Relaxed crystal structures

BaNi2B2C (I4/mmm), relaxed in r2SCAN:
{"group": "I4/mmm", "cell": {"a": 3.933, "c": 9.791}, "sites": [["Ba", "2a", 0, 0, 0], ["Ni", "4d", 0, 0.5, 0.25], ["B", "4e", 0, 0, 0.3494], ["C", "2b", 0, 0, 0.5]]}

BaPt2B2C (I4/mmm), relaxed in r2SCAN:
{"group": "I4/mmm", "cell": {"a": 4.03, "c": 10.521}, "sites": [["Ba", "2a", 0, 0, 0], ["Pt", "4d", 0, 0.5, 0.25], ["B", "4e", 0, 0, 0.3597], ["C", "2b", 0, 0, 0.5]]}

LuBe2B2C (I4/mmm), relaxed in r2SCAN:
{"group": "I4/mmm", "cell": {"a": 3.346, "c": 10.672}, "sites": [["Lu", "2a", 0, 0, 0], ["Be", "4d", 0, 0.5, 0.25], ["B", "4e", 0, 0, 0.3621], ["C", "2b", 0, 0, 0.5]]}

CeNi2B2C (I4/mmm), relaxed in r2SCAN:
{"group": "I4/mmm", "cell": {"a": 3.641, "c": 10.059}, "sites": [["Ce", "2a", 0, 0, 0], ["Ni", "4d", 0, 0.5, 0.25], ["B", "4e", 0, 0, 0.3512], ["C", "2b", 0, 0, 0.5]]}
